Relaxed point defects in MgHg3Te4 (P-43m)

Each is one defect in a periodic cell, named by the atoms that it adds and removes. Nearby atoms may have rearranged, and its site needn't be the most stable one. Unless it was free, the lattice is the bulk crystal's, which may come from another functional.

One Te vacancy (Hg18Mg6Te23, charge -2), relaxed in r2SCAN+rVV10:
47
Lattice="6.5039 -6.5039 6.5039 6.5039 -6.5039 -6.5039 6.5039 13.0078 0" pbc="T T T"
Te 11.425 -1.576 -4.816
Te 8.093 1.541 -4.844
Te 11.325 4.886 -4.823
Hg 6.634 -4.507 -4.554
Hg 9.712 -5.594 -4.145
Hg 6.487 3.213 -3.197
Hg 12.944 -3.283 -3.121
Hg 9.702 -0.075 -3.058
Hg 13.098 3.384 -3.118
Hg 9.794 6.659 -3.136
Te 8.221 -7.749 -1.845
Te 7.963 -1.858 -1.818
Te 5.034 -4.707 -1.702
Te 11.337 -5.017 -1.609
Te 11.422 1.644 -1.569
Te 17.782 1.693 -1.592
Te 8.123 4.91 -1.571
Te 14.609 -1.586 -1.548
Te 1.61 -1.499 -1.481
Te 4.937 1.534 -1.544
Hg 9.696 -9.379 -0.079
Mg 6.469 -6.454 -0.08
Hg 9.719 -3.201 -0.109
Mg 6.624 -0.174 -0.054
Hg 3.43 -3.209 0.04
Mg 19.325 0.029 0.014
Mg 6.502 6.513 0.047
Mg 12.938 -6.6 0.056
Hg 16.221 -3.298 0.067
Mg 13.002 0.04 0.096
Hg 9.728 3.219 0.102
Hg 3.261 2.89 0.423
Te 8.11 -4.888 1.609
Te 11.37 -1.638 1.643
Te 14.655 1.729 1.59
Te 11.409 4.941 1.631
Te 8.093 8.207 1.599
Te 4.926 -1.503 1.728
Te 8.091 1.531 1.694
Te 11.487 -8.25 1.756
Hg 9.807 -6.516 3.183
Hg 9.695 6.558 3.235
Hg 6.535 -3.242 3.295
Hg 13.063 3.321 3.313
Hg 9.7 -0.126 3.404
Te 11.399 1.615 4.915
Te 8.188 -1.828 5.162

One Te vacancy (Hg18Mg6Te23, charge -1, atomic moments summing to 0.6 μB), loosely relaxed in r2SCAN+rVV10:
47
Lattice="6.5039 -6.5039 6.5039 6.5039 -6.5039 -6.5039 6.5039 13.0078 0" pbc="T T T"
Mg 6.617 -6.344 -6.189
Te 8.149 1.575 -4.905
Te 11.421 4.918 -4.808
Te 11.479 -1.58 -4.737
Hg 8.796 -6.172 -4.178
Hg 6.779 -4.001 -4.018
Hg 6.532 3.195 -3.263
Hg 9.759 6.575 -3.168
Hg 12.966 -3.461 -3.07
Hg 9.615 -0.091 -3.077
Hg 13.075 3.262 -3.137
Te 11.165 -5.134 -1.776
Te 7.934 -1.873 -1.759
Te 8.168 -7.952 -1.679
Te 4.998 -4.832 -1.641
Te 14.582 -1.627 -1.569
Te 4.929 1.508 -1.593
Te 11.39 1.573 -1.577
Te 8.089 4.899 -1.574
Te 11.474 -11.389 -1.463
Te 1.578 -1.525 -1.441
Hg 3.68 3.631 -0.31
Hg 9.824 -3.265 -0.165
Hg 9.806 -9.544 -0.042
Mg 12.877 -6.442 0.019
Hg 3.45 -3.157 0.007
Hg 16.31 -3.219 0.016
Mg 6.554 -0.181 0.015
Hg 9.778 3.271 0.036
Mg 12.99 6.497 0.015
Mg 13.022 0.022 0.093
Mg 6.569 6.539 0.114
Te 8.128 -4.863 1.591
Te 11.382 -1.656 1.617
Te 8.106 1.576 1.598
Te 14.67 1.698 1.616
Te 11.507 -8.179 1.738
Te 11.413 4.902 1.691
Te 8.213 8.182 1.653
Te 4.779 -1.433 1.775
Hg 9.677 -6.569 3.211
Hg 6.416 -3.274 3.164
Hg 9.731 -0.027 3.269
Hg 13.066 3.274 3.344
Hg 9.781 6.536 3.357
Te 8.038 -1.622 4.945
Te 11.429 1.574 4.94

One Te vacancy (Hg18Mg6Te23, charge -3, atomic moments summing to 0.6 μB), loosely relaxed in r2SCAN+rVV10:
47
Lattice="6.5039 -6.5039 6.5039 6.5039 -6.5039 -6.5039 6.5039 13.0078 0" pbc="T T T"
Mg 6.563 -6.397 -6.276
Te 8.101 1.562 -4.876
Te 11.389 4.89 -4.829
Hg 6.418 -4.217 -4.599
Hg 9.091 -6.149 -4.298
Hg 12.88 -3.257 -3.157
Hg 6.443 3.161 -3.209
Hg 9.732 -0.117 -3.121
Hg 13.099 3.311 -3.14
Hg 9.831 6.584 -3.09
Te 8.238 -7.9 -1.753
Te 11.238 -5.06 -1.795
Te 7.957 -1.824 -1.814
Te 5.074 -4.746 -1.69
Te 14.622 -1.599 -1.584
Te 11.422 1.611 -1.568
Te 8.105 4.903 -1.572
Te 11.443 -11.358 -1.544
Te 1.663 -1.485 -1.454
Te 4.889 1.684 -1.404
Hg 9.769 -3.248 -0.192
Mg 12.919 -6.473 -0.078
Mg 6.607 -0.117 -0.084
Hg 9.791 -9.522 -0.021
Mg 6.537 -6.464 -0.049
Hg 3.489 -3.211 0.036
Hg 16.259 -3.275 0.055
Mg 13.053 0.036 0.087
Hg 9.77 3.259 0.078
Mg 6.511 6.521 0.072
Hg 2.837 2.79 0.695
Te 8.153 -4.865 1.617
Te 11.391 -1.642 1.595
Te 8.094 1.593 1.643
Te 14.691 1.693 1.642
Te 4.87 4.894 1.605
Te 11.464 4.932 1.645
Te 8.163 8.176 1.607
Te 11.464 -8.055 1.713
Te 4.963 -1.502 1.721
Hg 9.87 -6.366 3.304
Hg 6.608 -3.16 3.28
Hg 9.678 -0.098 3.304
Hg 9.796 6.577 3.298
Hg 13.109 3.328 3.375
Te 11.417 1.601 4.897
Te 8.209 -1.708 5.117

Te in place of one Mg atom (Hg18Mg5Te25, charge +2), loosely relaxed in r2SCAN+rVV10:
48
Lattice="6.5039 -6.5039 6.5039 6.5039 -6.5039 -6.5039 6.5039 13.0078 0" pbc="T T T"
Te 8.115 1.606 -4.87
Te 8.241 -4.777 -4.794
Te 11.287 4.778 -4.805
Hg 9.838 -6.568 -3.195
Hg 6.449 -3.185 -3.197
Hg 9.754 -0.007 -3.249
Hg 13.07 3.171 -3.192
Hg 9.687 6.556 -3.198
Te 8.1 -8.102 -1.616
Te 4.895 -4.895 -1.615
Te 11.399 -4.874 -1.602
Te 8.131 -1.613 -1.603
Te 14.566 -1.607 -1.595
Te 4.936 1.613 -1.601
Te 11.371 1.616 -1.607
Te 8.11 4.876 -1.605
Hg 16.173 -3.326 -0.097
Hg 3.338 3.331 -0.091
Mg 6.498 -6.495 0
Mg 13.006 -6.463 0.01
Hg 9.778 -3.231 0.004
Mg 6.538 0.002 0.002
Mg 12.97 0.014 0.003
Hg 9.732 3.239 0.006
Mg 6.505 6.469 0.005
Hg 9.697 -9.688 0.078
Hg 3.303 -3.291 0.074
Te 11.406 -8.097 1.607
Te 8.114 -4.891 1.582
Te 4.922 -1.611 1.608
Te 11.396 -1.605 1.617
Te 8.118 1.609 1.62
Te 14.605 1.608 1.603
Te 4.899 4.899 1.634
Te 11.405 4.888 1.584
Te 8.11 8.1 1.597
Hg 9.824 -6.389 3.201
Hg 6.621 -3.196 3.214
Hg 13.009 -3.237 3.228
Hg 9.75 -0.009 3.232
Hg 6.5 3.232 3.233
Hg 12.891 3.168 3.204
Hg 9.672 6.369 3.182
Te 14.716 4.793 4.771
Te 11.266 8.219 4.76
Te 8.106 -1.573 4.919
Te 11.395 1.568 4.915
Te 6.489 -6.482 6.484

Te in place of one Mg atom (Hg18Mg5Te25, charge +3, atomic moments summing to 0.6 μB), relaxed in r2SCAN+rVV10:
48
Lattice="6.5039 -6.5039 6.5039 6.5039 -6.5039 -6.5039 6.5039 13.0078 0" pbc="T T T"
Te 8.115 1.62 -4.871
Te 11.312 4.81 -4.851
Te 8.21 -4.802 -4.831
Hg 9.755 -0.007 -3.267
Hg 9.842 -6.582 -3.205
Hg 6.434 -3.179 -3.195
Hg 13.078 3.175 -3.193
Hg 9.68 6.569 -3.203
Te 8.111 -8.107 -1.621
Te 11.378 -4.865 -1.62
Te 8.144 -1.625 -1.623
Te 14.549 -1.598 -1.585
Te 4.954 1.603 -1.589
Te 11.358 1.631 -1.63
Te 8.127 4.867 -1.62
Te 11.391 8.118 -1.62
Hg 16.151 -3.35 -0.139
Hg 3.357 3.346 -0.125
Te 12.993 -12.988 -0.012
Mg 6.5 -6.496 -0.008
Mg 12.985 -6.441 0.01
Hg 9.787 -3.22 0.012
Mg 6.554 -0.025 0.005
Mg 12.953 0.042 0.003
Hg 9.721 3.225 0.011
Mg 6.524 6.447 0.012
Hg 9.693 -9.682 0.102
Hg 3.305 -3.303 0.095
Te 11.395 -8.086 1.62
Te 8.115 -4.894 1.573
Te 4.93 -1.634 1.621
Te 11.398 -1.598 1.619
Te 8.119 1.6 1.623
Te 14.594 1.629 1.618
Te 4.899 4.883 1.636
Te 11.404 4.891 1.571
Te 8.119 8.092 1.616
Hg 9.828 -6.35 3.206
Hg 6.669 -3.193 3.219
Hg 13.004 -3.233 3.227
Hg 9.751 -0.011 3.231
Hg 6.509 3.224 3.232
Hg 12.847 3.173 3.211
Hg 9.671 6.332 3.189
Te 8.173 -8.172 4.818
Te 11.31 8.18 4.808
Te 8.1 -1.558 4.935
Te 11.406 1.55 4.928

Te in place of one Mg atom (Hg18Mg5Te25, charge +1, atomic moments summing to 0.6 μB), loosely relaxed in r2SCAN+rVV10:
48
Lattice="6.5039 -6.5039 6.5039 6.5039 -6.5039 -6.5039 6.5039 13.0078 0" pbc="T T T"
Te 11.393 -1.622 -4.869
Te 8.124 1.587 -4.884
Te 8.319 -4.71 -4.741
Te 11.284 4.64 -4.74
Hg 9.848 -6.6 -3.2
Hg 6.492 -3.168 -3.179
Hg 9.754 -0.021 -3.237
Hg 13.147 3.086 -3.172
Hg 9.708 6.442 -3.209
Te 4.906 1.573 -1.66
Te 11.377 8.113 -1.654
Te 11.423 -4.888 -1.609
Te 14.599 -1.603 -1.597
Te 11.389 1.581 -1.585
Te 8.06 4.873 -1.566
Te 14.564 4.94 -1.611
Te 8.116 -1.567 -1.547
Hg 16.207 -3.36 -0.126
Hg 3.355 3.32 -0.149
Hg 9.711 9.781 -0.101
Hg 9.731 -9.71 -0.036
Mg 6.456 -6.454 0.004
Mg 12.991 -6.486 0.03
Hg 9.788 -3.243 -0.022
Mg 12.999 0.002 0.028
Mg 6.497 0.053 0.028
Hg 9.746 3.25 -0.013
Mg 6.472 6.495 0.037
Te 12.595 -12.588 0.393
Te 4.881 -1.623 1.546
Te 11.393 -8.134 1.602
Te 8.164 -4.925 1.569
Te 11.412 -1.627 1.614
Te 8.135 1.615 1.623
Te 14.684 1.581 1.581
Te 11.458 4.832 1.58
Te 8.164 8.079 1.564
Hg 6.668 -3.149 3.089
Hg 13.022 -3.267 3.233
Hg 9.776 -0.013 3.231
Hg 6.526 3.243 3.24
Hg 13.092 3.202 3.231
Hg 9.733 6.341 3.155
Hg 9.722 -6.575 3.267
Te 4.773 -4.722 4.627
Te 8.098 -1.568 4.898
Te 11.441 1.579 4.861
Te 14.526 4.938 4.917

Mg in place of one Te atom (Hg18Mg7Te23, charge +2), relaxed in r2SCAN+rVV10:
48
Lattice="6.5039 -6.5039 6.5039 6.5039 -6.5039 -6.5039 6.5039 13.0078 0" pbc="T T T"
Te 11.295 4.851 -4.905
Hg 9.935 0.232 -3.571
Mg 9.824 -3.356 -3.401
Hg 9.606 6.512 -3.375
Hg 10.009 -6.606 -3.316
Hg 12.989 3.299 -3.263
Hg 5.946 -2.866 -3.008
Te 8.137 -7.992 -1.759
Te 8.247 -1.701 -1.806
Te 11.514 -4.808 -1.662
Te 14.67 -1.568 -1.653
Te 11.386 1.623 -1.653
Te 11.273 8.071 -1.656
Te 4.832 1.571 -1.575
Te 8.121 4.87 -1.606
Mg 13.157 -6.652 -0.151
Mg 6.58 -0.019 -0.158
Mg 12.946 -0.056 -0.08
Hg 16.112 3.186 -0.091
Mg 6.507 6.533 -0.083
Mg 12.984 6.51 -0.094
Hg 16.142 -3.349 -0.004
Hg 9.709 3.168 0.025
Hg 9.627 9.709 0.023
Hg 9.725 -3.376 0.169
Hg 3.055 1.762 0.773
Te 11.28 -8.048 1.403
Te 4.799 4.8 1.38
Te 4.998 -1.681 1.455
Te 14.475 1.627 1.538
Te 11.387 4.887 1.517
Te 7.948 -4.894 1.618
Te 14.427 -4.885 1.598
Te 11.319 -1.586 1.592
Te 8.123 1.477 1.615
Te 8.033 8.096 1.621
Hg 6.706 3.471 3.004
Hg 9.752 -6.392 3.146
Hg 9.809 6.538 3.162
Hg 12.887 -3.155 3.312
Hg 12.935 3.285 3.25
Hg 6.637 -2.99 3.356
Hg 9.64 -0.143 3.426
Te 8.15 -8.089 4.83
Te 4.88 -4.78 4.79
Te 11.347 1.61 4.871
Te 8.38 -1.922 5.173
Mg 12.595 6.177 6.111

Mg in place of one Te atom (Hg18Mg7Te23, charge +4), relaxed in r2SCAN+rVV10:
48
Lattice="6.5039 -6.5039 6.5039 6.5039 -6.5039 -6.5039 6.5039 13.0078 0" pbc="T T T"
Te 11.295 4.742 -4.883
Hg 9.6 0.129 -3.549
Hg 12.966 3.044 -3.367
Hg 9.674 6.411 -3.327
Hg 10.001 -7.003 -3.02
Hg 6.041 -2.985 -3.002
Mg 11.273 -1.693 -1.76
Te 11.28 -4.887 -1.682
Te 8.128 -1.619 -1.711
Te 14.453 -1.622 -1.681
Te 11.347 1.424 -1.65
Te 4.852 1.487 -1.692
Te 17.773 1.558 -1.675
Te 8.036 4.848 -1.663
Te 14.455 4.78 -1.684
Te 11.344 7.98 -1.654
Hg 3.476 3.523 -0.475
Mg 12.964 -6.503 -0.083
Hg 16.196 -3.275 -0.142
Hg 16.115 3.163 -0.074
Hg 9.736 3.254 -0.128
Hg 9.659 9.602 -0.077
Mg 6.491 -0.033 -0.029
Mg 6.43 6.436 -0.041
Mg 12.947 6.419 -0.026
Hg 9.51 -3.387 0.077
Mg 13.115 0.095 0.113
Te 11.34 -8.16 1.436
Te 11.375 -1.687 1.447
Te 14.474 -4.821 1.467
Te 4.862 -1.722 1.46
Te 8.181 1.521 1.472
Te 8.064 7.997 1.524
Te 7.998 -5.016 1.624
Te 4.84 4.789 1.622
Te 11.356 4.786 1.561
Te 14.608 1.667 1.708
Hg 9.725 -6.608 3.138
Hg 9.767 -0.07 3.148
Hg 6.619 3.004 3.106
Hg 9.709 6.418 3.127
Hg 6.389 -3.349 3.196
Hg 12.939 -3.29 3.25
Hg 12.908 3.245 3.322
Te 7.99 -1.619 4.752
Te 11.314 1.518 4.852
Te 14.628 4.861 4.869
Mg 12.614 6.12 6.186

Mg in place of one Te atom (Hg18Mg7Te23, charge -2), relaxed in r2SCAN+rVV10:
48
Lattice="6.5039 -6.5039 6.5039 6.5039 -6.5039 -6.5039 6.5039 13.0078 0" pbc="T T T"
Mg 12.98 6.492 -6.344
Hg 8.829 -6.764 -4.85
Te 11.317 4.833 -4.857
Hg 6.363 -4.117 -4.828
Hg 12.926 -3.181 -3.302
Hg 9.813 -0.072 -3.277
Mg 8.731 -4.374 -3.196
Hg 6.464 3.194 -3.134
Hg 13.063 3.38 -3.125
Hg 9.851 6.587 -3.145
Te 11.221 -4.927 -1.814
Te 5.122 -4.756 -1.754
Te 8.123 -1.856 -1.825
Te 8.194 -7.839 -1.707
Te 14.612 -1.619 -1.602
Te 11.408 1.622 -1.59
Te 8.148 4.938 -1.577
Te 11.396 -11.354 -1.51
Te 1.611 -1.605 -1.536
Te 4.847 1.662 -1.417
Mg 12.874 -6.502 -0.106
Mg 6.57 -0.148 -0.144
Hg 9.711 -9.473 -0.003
Mg 6.469 -6.46 -0.016
Hg 16.196 -3.337 0.033
Hg 3.562 -3.219 -0.015
Mg 13.038 0.024 0.03
Mg 6.65 6.69 0.012
Hg 9.866 -3.204 0.054
Hg 9.761 3.249 0.073
Hg 3.055 2.801 0.824
Te 5.032 5.056 1.497
Te 14.518 -4.949 1.627
Te 8.108 -4.841 1.628
Te 8.079 1.55 1.591
Te 14.691 1.659 1.59
Te 11.406 4.944 1.65
Te 8.227 8.295 1.638
Te 11.402 -7.997 1.704
Te 11.433 -1.564 1.694
Te 5.056 -1.547 1.705
Hg 13.059 3.266 3.247
Hg 9.737 -6.392 3.349
Hg 9.755 6.585 3.299
Hg 6.625 -3.186 3.411
Hg 9.613 -0.067 3.364
Te 11.4 1.626 4.874
Te 8.231 -1.704 5.18

Mg in place of one Te atom (Hg18Mg7Te23, charge +1, atomic moments summing to 0.5 μB), loosely relaxed in r2SCAN+rVV10:
48
Lattice="6.5039 -6.5039 6.5039 6.5039 -6.5039 -6.5039 6.5039 13.0078 0" pbc="T T T"
Te 11.441 4.92 -4.967
Hg 9.687 -6.307 -3.652
Mg 9.731 -3.542 -3.462
Hg 9.953 0.125 -3.537
Hg 9.685 6.463 -3.403
Hg 6.391 3.212 -3.153
Hg 13 3.312 -3.226
Hg 5.947 -2.901 -2.996
Te 8.204 -7.984 -1.79
Te 8.267 -1.745 -1.801
Te 14.682 -1.572 -1.659
Te 11.402 1.596 -1.651
Te 11.539 -4.858 -1.627
Te 8.132 4.863 -1.636
Te 11.314 8.024 -1.624
Te 4.793 1.653 -1.44
Mg 6.536 -0.052 -0.154
Mg 13.176 -6.61 -0.095
Mg 6.563 -6.541 -0.074
Mg 12.999 -0.036 -0.053
Hg 16.168 3.235 -0.116
Hg 16.248 -3.277 -0.026
Hg 9.718 3.182 0.008
Mg 6.493 6.439 -0.036
Hg 9.653 9.701 0.008
Hg 9.825 -3.406 0.175
Hg 2.178 1.849 0.389
Te 4.746 4.658 1.397
Te 11.296 -8.008 1.46
Te 4.913 -1.627 1.486
Te 11.416 4.87 1.529
Te 7.991 -4.878 1.638
Te 14.55 -4.859 1.594
Te 11.4 -1.606 1.618
Te 8.113 1.485 1.59
Te 14.551 1.643 1.552
Te 8.027 8.077 1.613
Hg 6.639 3.378 3.119
Hg 9.82 6.528 3.157
Hg 9.784 -6.344 3.267
Hg 6.535 -3.004 3.329
Hg 9.664 -0.132 3.345
Hg 12.942 3.249 3.272
Te 8.134 -8.106 4.836
Te 4.901 -4.829 4.817
Te 11.373 1.555 4.893
Te 8.326 -1.871 5.102
Mg 6.484 -6.48 6.37

Mg in place of one Te atom (Hg18Mg7Te23, charge -1, atomic moments summing to 0.6 μB), relaxed in r2SCAN+rVV10:
48
Lattice="6.5039 -6.5039 6.5039 6.5039 -6.5039 -6.5039 6.5039 13.0078 0" pbc="T T T"
Mg 6.533 -6.407 -6.291
Te 11.362 4.887 -4.871
Hg 6.424 -3.916 -4.836
Hg 12.972 -3.236 -3.221
Hg 9.796 -0.031 -3.213
Hg 13.066 3.372 -3.168
Hg 9.845 6.601 -3.172
Mg 8.649 -4.407 -3.143
Hg 6.496 3.21 -3.133
Te 8.203 -7.789 -1.824
Te 11.189 -4.953 -1.827
Te 5.129 -4.741 -1.791
Te 8.124 -1.871 -1.824
Te 14.615 -1.61 -1.579
Te 11.423 1.644 -1.588
Te 8.168 4.928 -1.579
Te 11.366 -11.367 -1.486
Te 1.599 -1.588 -1.445
Te 4.862 1.626 -1.443
Hg 9.679 -9.437 -0.067
Mg 12.858 -6.482 -0.089
Mg 6.56 -0.188 -0.127
Mg 12.966 6.529 -0.07
Hg 3.509 -3.33 -0.005
Mg 6.567 6.576 0
Hg 16.208 -3.299 0.062
Hg 9.886 -3.207 0.056
Mg 13.04 0.048 0.054
Hg 9.747 3.226 0.103
Hg 3.079 2.865 0.65
Te 8.101 -4.864 1.601
Te 14.535 -4.948 1.632
Hg 2.631 -0.05 1.58
Te 8.066 1.517 1.609
Te 14.688 1.713 1.594
Te 4.956 4.948 1.585
Te 11.427 4.931 1.641
Te 8.167 8.201 1.625
Te 11.324 -7.95 1.682
Te 5.069 -1.663 1.679
Te 11.436 -1.57 1.703
Hg 13.053 3.279 3.297
Hg 9.767 6.551 3.281
Hg 9.654 -6.397 3.385
Hg 6.625 -3.293 3.432
Hg 9.649 -0.066 3.378
Te 11.387 1.626 4.904
Te 8.187 -1.714 5.164

Hg in place of one Te atom (Hg19Mg6Te23, charge +1, atomic moments summing to 0.5 μB), loosely relaxed in r2SCAN+rVV10:
48
Lattice="6.5039 -6.5039 6.5039 6.5039 -6.5039 -6.5039 6.5039 13.0078 0" pbc="T T T"
Te 11.372 4.864 -4.81
Hg 7.999 -4.953 -4.714
Te 11.415 -1.61 -4.746
Hg 9.865 -6.609 -3.383
Hg 6.25 -3.191 -3.346
Hg 9.686 0.037 -3.174
Hg 6.493 3.182 -3.232
Hg 12.999 3.184 -3.197
Hg 9.679 6.484 -3.218
Te 8.067 -1.704 -1.672
Te 8.088 -8.087 -1.637
Te 11.381 -4.931 -1.61
Te 14.597 -1.594 -1.577
Te 8.041 4.87 -1.56
Te 11.362 8.071 -1.591
Te 11.382 -11.369 -1.523
Te 4.874 1.495 -1.547
Te 11.384 1.574 -1.542
Te 8.092 11.414 -1.526
Hg 3.573 3.543 -0.252
Mg 12.988 -6.475 0.041
Hg 9.798 -3.217 -0.025
Hg 16.253 -3.24 -0.013
Mg 6.57 -0.069 0.021
Mg 19.358 -0.098 -0.022
Hg 9.767 3.292 0.012
Hg 16.146 3.262 0.01
Mg 12.993 6.486 0.007
Hg 9.735 9.718 0.032
Mg 12.983 -0.029 0.056
Mg 6.496 6.495 0.08
Te 11.268 -8.023 1.558
Te 8.122 -4.892 1.551
Te 14.62 -4.894 1.621
Te 5.006 -1.74 1.583
Te 8.131 1.592 1.605
Te 14.582 1.607 1.644
Te 11.381 -1.641 1.676
Te 11.41 4.899 1.656
Te 8.118 8.103 1.659
Hg 9.628 -6.475 3.266
Hg 6.542 -3.394 3.258
Hg 9.729 -0.004 3.284
Hg 6.569 3.157 3.309
Hg 12.978 3.229 3.295
Hg 9.768 6.498 3.292
Te 8.035 -1.652 4.948
Te 11.392 1.57 4.956

One Hg vacancy (Hg35Mg12Te48, charge -2), relaxed in r2SCAN+rVV10:
95
Lattice="6.5039 13.0078 6.5039 6.5039 6.5039 -13.0078 -6.5039 13.0078 -6.5039" pbc="T T T"
Te 1.345 21.303 -17.737
Hg 3.243 13.039 -16.258
Hg 0 16.32 -16.27
Te 4.906 14.605 -14.596
Te 1.611 17.958 -14.645
Te 4.823 21.117 -14.611
Te 4.863 27.577 -14.623
Hg 3.106 22.927 -13.163
Mg -0.084 19.548 -13.066
Hg 3.207 16.284 -13.043
Mg 6.465 19.514 -13.032
Mg 6.495 25.998 -13.01
Hg 3.385 9.95 -12.877
Mg 6.428 12.93 -12.947
Te 1.603 21.128 -11.47
Te 1.625 14.587 -11.398
Te 8.107 14.562 -11.402
Te -1.613 17.904 -11.401
Te 4.885 17.889 -11.397
Te 4.859 24.38 -11.439
Te 8.092 27.627 -11.416
Te 5.172 11.198 -11.186
Hg 3.386 12.895 -9.936
Hg 0.114 9.761 -9.76
Hg -3.234 13.02 -9.759
Hg 0.003 16.242 -9.758
Hg 6.498 16.203 -9.759
Hg 3.221 19.549 -9.792
Hg 6.494 22.78 -9.768
Hg 3.268 26.03 -9.775
Hg 9.779 19.557 -9.722
Hg 3.385 6.664 -9.613
Hg 9.612 12.875 -9.593
Te 5.169 8.297 -8.293
Te 7.827 11.192 -8.34
Te 1.692 11.412 -8.125
Te -1.618 14.619 -8.08
Te 4.899 14.554 -8.115
Te 1.611 17.905 -8.113
Te 8.112 17.892 -8.126
Te 4.905 21.111 -8.108
Te 11.404 21.134 -8.052
Te 1.608 24.402 -8.143
Te 8.136 24.39 -8.106
Te 4.917 27.623 -8.122
Hg 3.385 9.61 -6.65
Mg 6.586 12.925 -6.574
Hg -3.232 9.755 -6.509
Mg -6.418 13.047 -6.459
Mg 0.023 12.967 -6.535
Hg 3.271 16.217 -6.529
Hg 9.794 16.278 -6.488
Mg -0.035 19.477 -6.489
Mg 6.539 19.518 -6.484
Hg 3.258 22.781 -6.507
Mg 6.513 26.004 -6.514
Hg -3.38 16.096 -6.391
Te 1.62 8.138 -4.953
Te -1.628 11.425 -4.887
Te 4.886 11.396 -4.948
Te 1.574 14.623 -4.901
Te 8.109 14.597 -4.933
Te -1.7 17.909 -4.905
Te 4.887 17.907 -4.9
Te 11.395 17.954 -4.894
Te 1.595 21.115 -4.909
Te 8.188 21.126 -4.918
Te 4.919 24.397 -4.885
Hg -3.366 13.154 -3.425
Hg 3.209 6.515 -3.26
Hg 6.495 9.745 -3.319
Hg -0.004 9.751 -3.271
Hg 3.265 13.008 -3.298
Hg -0.115 16.253 -3.271
Hg 6.53 16.266 -3.264
Hg 0.005 3.255 -3.193
Hg 3.25 19.529 -3.231
Hg -0.03 22.746 -3.237
Te 1.622 4.898 -1.573
Te 4.903 8.113 -1.622
Te 1.609 11.409 -1.621
Te 4.906 14.618 -1.613
Te 1.579 17.889 -1.635
Te 8.151 17.934 -1.644
Te 4.932 21.131 -1.618
Te 1.611 24.4 -1.618
Hg 3.218 9.724 0.009
Mg 6.51 12.99 -0.007
Hg 3.244 16.278 -0.009
Hg 9.754 16.264 -0.012
Mg 6.512 19.489 -0.007
Te 4.881 11.399 1.604
Te 1.596 14.607 1.59
Te 8.101 14.618 1.602
Te 4.897 17.902 1.618
